Relaxed crystal structures

CuVO3 (R-3), relaxed in HSE06:
{"group": "R-3", "cell": {"a": 4.934, "c": 14.521}, "sites": [["Cu", "6c", 0, 0, 0.1386], ["V", "6c", 0, 0, 0.356], ["O", "18f", 0.003, 0.3748, 0.9269]]}

CuVO3 (C2/c), relaxed in HSE06:
{"group": "C2/c", "cell": {"a": 10.249, "b": 8.538, "c": 5.959, "beta": 106.14}, "sites": [["Cu", "4e", 0, 0.9217, 0.25], ["Cu", "4e", 0, 0.289, 0.25], ["V", "8f", 0.2937, 0.0927, 0.2799], ["O", "8f", 0.1258, 0.1078, 0.2028], ["O", "8f", 0.3554, 0.2656, 0.267], ["O", "8f", 0.3533, 0.9669, 0.0835]]}

CuVO3 (P-1), relaxed in r2SCAN+U:
{"group": "P-1", "cell": {"a": 6.505, "b": 7.46, "c": 5.782, "alpha": 105.13, "beta": 102.23, "gamma": 77.83}, "sites": [["Cu", "2i", 0.0894, 0.8551, 0.1592], ["Cu", "2i", 0.8663, 0.1774, 0.298], ["V", "2i", 0.2317, 0.4136, 0.2988], ["V", "2i", 0.5984, 0.8081, 0.2199], ["O", "2i", 0.004, 0.327, 0.1737], ["O", "2i", 0.7932, 0.9384, 0.2686], ["O", "2i", 0.1757, 0.6478, 0.3696], ["O", "2i", 0.3619, 0.9423, 0.228], ["O", "2i", 0.4052, 0.3361, 0.0792], ["O", "2i", 0.6512, 0.6624, 0.4315]]}
